Relaxed surfaces of BiNbCa2O6 (R3)

Miller indices refer to the conventional cell with roughly a = 5.7 Å, c = 14.8 Å. A slab's termination, or an adsorbate's site, needn't be the most stable one. Unless it was free, the lattice is the bulk crystal's, which may come from another functional.

A (01-12) slab (3 Bi, 6 Ca, 3 Nb and 18 O atoms), relaxed in r2SCAN with the first 10 atoms held:
30
Lattice="5.7355 0 0 0 5.9243 0 0 0 25.823" pbc="T T F"
O 4.035 2.539 11.635
O 4.847 5.301 11.629
Ca 2.868 0.433 11.885
Nb 0 3.464 11.931
O 1.086 1.943 12.519
O 1.55 4.66 12.58
Ca 0 0.181 13.711
Bi 2.868 3.152 13.717
O 5.073 3.8 13.856
O 3.483 0.814 14.194
O 2.01 1.933 7.22
Ca 0.17 3.2 7.685
O 1.497 5.07 7.782
Nb 2.823 0.494 8.022
O 4.526 1.537 8.28
O 4.189 4.778 8.416
Ca 2.974 3.177 9.627
Bi 5.685 5.85 9.588
O 2.347 0.884 9.762
O 0.636 3.597 10.036
O 2.007 2.635 15.674
O 1.05 5.881 15.843
Ca 0.004 3.595 16.037
Nb 2.994 0.722 16.097
O 3.882 5.047 16.565
O 4.397 1.887 16.667
Ca 2.799 3.342 17.749
Bi 0.299 0.261 17.909
O 2.253 1.094 17.976
O 0.782 4.184 18.134

A (10-14) slab (4 Bi, 8 Ca, 4 Nb and 24 O atoms), relaxed in r2SCAN with the first 17 atoms held:
40
Lattice="5.7355 0 0 0 8.2459 0 0 0 26.609" pbc="T T F"
O 0.615 0.374 11.426
O 5.073 4.16 11.386
Nb 0 2.222 11.635
Ca 0 6.296 11.701
Bi 2.868 3.992 12.028
Ca 2.868 8.109 12.036
O 4.035 1.884 12.546
O 1.979 5.992 12.745
O 1.086 2.74 13.181
O 4.418 6.913 13.428
O 2.206 8.149 14.345
O 3.483 4.364 14.385
Nb 2.868 6.211 14.594
Ca 2.868 2.039 14.661
Ca 0 3.853 14.995
Bi 0 7.982 14.987
O 1.167 5.874 15.505
O 4.31 6.969 7.567
O 2.16 0.137 8.429
O 3.277 4.578 8.554
Ca 2.871 2.275 8.806
Nb 3.009 6.462 8.751
Bi 0.098 8.161 9.038
Ca 5.577 4.22 9.218
O 1.037 6.167 9.429
O 4.832 2.045 9.692
O 3.924 6.892 10.305
O 1.481 2.899 10.379
O 4.96 1.756 15.494
O 3.937 6.717 16.12
O 1.653 2.846 16.461
O 0.538 0.002 17.175
O 4.871 3.779 17.264
Nb 5.527 1.908 17.556
Ca 5.705 5.869 17.55
Ca 2.615 7.733 17.798
O 3.942 1.255 18.24
Bi 2.609 3.557 18.256
O 1.987 5.629 18.377
O 0.874 2.26 19.002

A (0001) slab (3 Bi, 6 Ca, 3 Nb and 18 O atoms), relaxed in r2SCAN with the first 10 atoms held:
30
Lattice="5.7355 0 0 -2.8678 4.9671 0 0 0 28.9456" pbc="T T F"
Ca 0 3.311 12.422
O 3.953 0.318 13.217
O 1.167 1.384 13.217
O 3.483 3.265 13.217
Nb 2.868 1.656 14.15
Bi 0 0 14.889
O 2.206 0.248 15.504
O 4.418 1.786 15.504
O 1.979 2.933 15.504
Ca 0 3.311 16.523
O 1.093 1.969 8.33
O -1.709 3.036 8.33
O 0.616 4.929 8.33
Ca 0 0 8.504
Nb 0 3.311 9.189
Bi 2.868 1.656 9.746
O -0.555 1.809 10.51
O 1.579 3.582 10.51
O -1.024 4.543 10.51
Ca 0 0 11.676
Ca 2.868 1.656 17.307
O 0.625 1.597 18.197
O -1.797 3.627 18.197
O 1.172 4.71 18.197
Nb 0 0 19.233
Bi 0 3.311 19.694
O 1.596 0.124 20.469
O 4.83 1.32 20.469
O 2.177 3.523 20.469
Ca 2.868 1.656 21.227

A (01-15) slab (10 Bi, 20 Ca, 10 Nb and 60 O atoms), relaxed in r2SCAN with the first 40 atoms held:
100
Lattice="10.0444 0 0 -3.2751 10.9936 0 0 0 27.694" pbc="T T F"
O 1.233 5.219 11.548
O -0.404 10.716 11.548
Nb 4.119 1.227 11.668
Nb 2.481 6.724 11.668
Ca 0.545 0.162 11.872
Ca -1.092 5.659 11.872
O 5.581 2.59 12.181
O 3.943 8.086 12.181
O 0.252 2.425 12.58
O -1.386 7.922 12.58
O 3.694 5.467 12.766
O 2.057 10.964 12.766
Ca 5.826 4.728 12.864
Ca 4.188 10.225 12.864
Bi 2.297 3.677 13.148
Bi 0.66 9.173 13.148
O 8.085 4.184 13.539
O 6.448 9.68 13.539
O 3.432 1.713 13.551
O 1.794 7.21 13.551
O 8.002 1.251 14.083
O 6.365 6.748 14.083
Nb -0.794 2.756 14.203
Nb -2.431 8.253 14.203
Ca 5.677 1.691 14.407
Ca 4.039 7.188 14.407
O 0.668 4.118 14.716
O -0.97 9.615 14.716
O 5.384 3.954 15.114
O 3.746 9.451 15.114
O 0.419 1.499 15.301
O -1.218 6.996 15.301
Ca 2.551 0.76 15.399
Ca 0.913 6.257 15.399
Bi 7.429 5.205 15.683
Bi 5.791 10.702 15.683
O 4.81 0.216 16.074
O 8.564 3.242 16.086
O 3.173 5.712 16.074
O 6.926 8.739 16.086
O 8.019 4.712 7.37
Bi 0.469 6.158 7.741
Bi 2.134 0.68 7.766
O 3.519 2.206 7.946
Ca 5.692 1.83 7.993
Ca 3.997 7.293 7.979
O 1.864 7.707 7.956
O 7.796 1.143 8.526
O 1.614 4.682 8.599
O 6.033 6.492 8.569
O -0.029 10.168 8.594
O 4.428 9.345 8.763
Nb 7.443 5.212 8.955
O 0.521 1.075 9.212
O 6.05 3.64 9.237
O -1.061 6.554 9.305
Ca 2.029 9.565 9.343
Nb 5.61 10.763 9.288
Ca 3.686 4.069 9.404
O 7.021 9.539 9.912
O 5.267 0.902 10.085
Ca 0.66 3.275 10.137
O 3.682 6.406 10.094
O 8.585 4.038 10.209
Ca -0.941 8.746 10.163
Bi 7.165 2.338 10.679
Bi 5.635 7.507 10.682
O 8.428 0.144 11.032
O 2.919 2.639 11
O 1.308 8.14 10.988
O 6.77 5.788 11.125
O 3.16 2.753 16.507
O 1.389 8.367 16.457
Nb 4.262 4.343 16.69
Nb 2.673 9.668 16.723
Ca 0.864 3.225 16.899
Ca -0.864 8.685 16.905
O 7.579 0.135 17.328
O 5.794 5.556 17.295
O 0.267 5.331 17.477
O -1.25 10.882 17.499
O 3.859 8.418 17.776
Ca 7.855 2.38 18
O 5.605 2.801 18.034
Ca 6.158 7.772 18.135
Bi 4.242 1.144 18.166
O -0.017 1.837 18.511
O -1.683 7.28 18.522
O 3.569 4.606 18.564
O 2.135 10.356 18.592
Bi 2.931 6.606 18.938
Nb 0.911 0.282 18.99
Nb -0.729 5.738 19.004
O 8.013 4.381 19.32
O 6.443 9.867 19.287
Ca 4.235 9.992 19.335
Ca 5.739 4.739 19.445
O 4.775 6.815 19.843
O 0.527 6.07 20.234
O 2.081 0.648 20.256
